Relaxed structures: Ru(0001) on CaTiO3(001) (orthorhombic perovskite structure)

The metal film is strained to fit the substrate, and the learned potential PET-MAD placed it. DFT then relaxed the substrate's upper half and the film's two nearest planes, with the rest of the film rigid.

The substrate's slab alone (24 Ca, 72 O and 24 Ti atoms), relaxed in r2SCAN+rVV10:
120
Lattice="5.4347 7.6078 0 -10.8694 7.6078 0 0 0 29.2281" pbc="T T F"
O -0.917 3.744 5.5
O -6.352 7.666 5.5
O -0.917 7.666 5.5
O 4.517 7.666 5.5
O -6.352 11.352 5.5
O -0.917 11.352 5.5
O -2.886 5.705 5.979
O 2.549 5.705 5.979
O -2.886 13.313 5.979
Ca -5.246 5.705 6.199
Ca 0.188 5.705 6.199
Ca -5.246 13.313 6.199
Ca 0.227 1.901 6.401
Ti -2.404 3.855 6.432
Ti -7.839 7.555 6.432
Ti -2.404 7.555 6.432
Ti 3.031 7.555 6.432
O -8.278 9.509 6.447
Ca -5.208 9.509 6.401
O -2.844 9.509 6.447
Ca 0.227 9.509 6.401
O 2.591 9.509 6.447
Ti -7.839 11.463 6.432
Ti -2.404 11.463 6.432
O -4.314 3.99 7.495
O 1.121 3.99 7.495
O -9.749 7.42 7.495
O -4.314 7.42 7.495
O 1.121 7.42 7.495
O -4.314 11.598 7.495
O -1.641 4.058 8.058
O -7.075 7.352 8.058
O -1.641 7.352 8.058
O 3.794 7.352 8.058
O -7.075 11.665 8.058
O -1.641 11.665 8.058
O -0.138 1.901 8.684
O -5.572 9.509 8.684
O -0.138 9.509 8.684
Ca -2.463 1.901 9.133
Ti -5.295 3.789 9.054
Ti 0.14 3.789 9.054
Ca -2.866 5.705 9.132
Ca 2.568 5.705 9.132
Ti -10.73 7.622 9.054
Ti -5.295 7.622 9.054
Ti 0.14 7.622 9.054
Ca -7.897 9.509 9.133
Ca -2.463 9.509 9.133
Ti -5.295 11.397 9.054
Ca -2.866 13.313 9.132
O -5.307 5.705 9.452
O 0.127 5.705 9.452
O -5.307 13.313 9.452
O -3.856 3.496 10.22
O 1.579 3.496 10.22
O -9.291 7.916 10.22
O -3.856 7.916 10.22
O 1.579 7.916 10.22
O -3.856 11.104 10.22
O -1.129 3.501 10.691
O -6.564 7.91 10.692
O -1.129 7.91 10.692
O 4.305 7.909 10.692
O -6.564 11.109 10.691
O -1.129 11.109 10.691
O -8.033 5.705 11.432
O -2.599 5.705 11.432
O 2.836 5.705 11.432
Ca -5.58 5.705 11.75
Ca -0.146 5.705 11.75
Ca -5.581 13.313 11.75
Ca 0.255 1.901 11.76
Ti -2.58 3.791 11.841
Ti -8.015 7.62 11.841
Ti -2.58 7.62 11.841
Ti 2.855 7.62 11.841
Ca -5.18 9.509 11.76
Ca 0.255 9.509 11.76
Ti -8.015 11.399 11.841
Ti -2.58 11.399 11.841
O -8.293 9.509 12.206
O -2.859 9.509 12.206
O 2.576 9.509 12.206
O -4.364 4.057 12.833
O 1.071 4.057 12.833
O -9.799 7.354 12.833
O -4.364 7.354 12.833
O 1.071 7.353 12.833
O -4.364 11.665 12.833
O -1.607 3.993 13.403
O -7.042 7.418 13.403
O -1.608 7.418 13.403
O 3.827 7.418 13.403
O -7.042 11.601 13.403
O -1.607 11.601 13.403
O -0.132 1.901 14.44
O -5.567 9.509 14.44
O -0.132 9.509 14.44
Ca -2.498 1.901 14.491
Ti -5.128 3.856 14.458
Ti 0.307 3.856 14.458
Ti -10.563 7.555 14.458
Ti -5.128 7.555 14.458
Ti 0.307 7.555 14.458
Ca -7.932 9.509 14.491
Ca -2.498 9.509 14.491
Ti -5.128 11.463 14.458
Ca -7.97 5.705 14.703
Ca -2.535 5.705 14.703
Ca 2.9 5.705 14.703
O -5.608 5.705 14.914
O -0.173 5.705 14.914
O -5.608 13.313 14.914
O -3.643 3.743 15.393
O 1.791 3.743 15.393
O -9.078 7.668 15.393
O -3.643 7.668 15.393
O 1.791 7.667 15.393
O -3.643 11.351 15.393

The strained film alone (80 Ru atoms), relaxed in r2SCAN+rVV10:
80
Lattice="5.4347 7.6078 0 -10.8694 7.6078 0 0 0 29.2281" pbc="T T F"
Ru -1.128 1.781 17.67
Ru 1.318 2.922 17.67
Ru -3.302 3.303 17.67
Ru -0.856 4.444 17.67
Ru -5.476 4.824 17.67
Ru 1.589 5.585 17.67
Ru -3.03 5.965 17.67
Ru -7.65 6.346 17.67
Ru 4.035 6.726 17.67
Ru -0.585 7.107 17.67
Ru -5.204 7.487 17.67
Ru -9.823 7.867 17.67
Ru 1.861 8.248 17.67
Ru -2.758 8.628 17.67
Ru -7.378 9.009 17.67
Ru -0.313 9.769 17.67
Ru -4.932 10.15 17.67
Ru -2.487 11.291 17.67
Ru -7.106 11.671 17.67
Ru -4.66 12.812 17.67
Ru -0.495 0.375 19.739
Ru -2.669 1.897 19.739
Ru -0.224 3.038 19.739
Ru -4.843 3.418 19.739
Ru 2.222 4.179 19.739
Ru -2.398 4.559 19.739
Ru -7.017 4.94 19.739
Ru 0.048 5.701 19.739
Ru -4.571 6.081 19.739
Ru -9.191 6.461 19.739
Ru 2.494 6.842 19.739
Ru -2.126 7.222 19.739
Ru -6.745 7.603 19.739
Ru 0.32 8.363 19.739
Ru -4.3 8.744 19.739
Ru -8.919 9.124 19.739
Ru -1.854 9.885 19.739
Ru -6.474 10.265 19.739
Ru -4.028 11.406 19.739
Ru -6.202 12.928 19.739
Ru -1.125 1.784 21.868
Ru 1.32 2.925 21.868
Ru -3.299 3.305 21.868
Ru -0.854 4.447 21.868
Ru -5.473 4.827 21.868
Ru 1.592 5.588 21.868
Ru -3.028 5.968 21.868
Ru -7.647 6.349 21.868
Ru 4.037 6.729 21.868
Ru -0.582 7.109 21.868
Ru -5.201 7.49 21.868
Ru -9.821 7.87 21.868
Ru 1.864 8.251 21.868
Ru -2.756 8.631 21.868
Ru -7.375 9.011 21.868
Ru -0.31 9.772 21.868
Ru -4.93 10.152 21.868
Ru -2.484 11.294 21.868
Ru -7.104 11.674 21.868
Ru -4.658 12.815 21.868
Ru -0.491 0.389 23.996
Ru -2.665 1.911 23.996
Ru -0.22 3.052 23.996
Ru -4.839 3.432 23.996
Ru 2.226 4.193 23.996
Ru -2.394 4.573 23.996
Ru -7.013 4.954 23.996
Ru 0.052 5.715 23.996
Ru -4.567 6.095 23.996
Ru -9.187 6.475 23.996
Ru 2.498 6.856 23.996
Ru -2.122 7.236 23.996
Ru -6.741 7.617 23.996
Ru 0.324 8.377 23.996
Ru -4.296 8.758 23.996
Ru -8.915 9.138 23.996
Ru -1.85 9.899 23.996
Ru -6.47 10.279 23.996
Ru -4.024 11.42 23.996
Ru -6.198 12.942 23.996
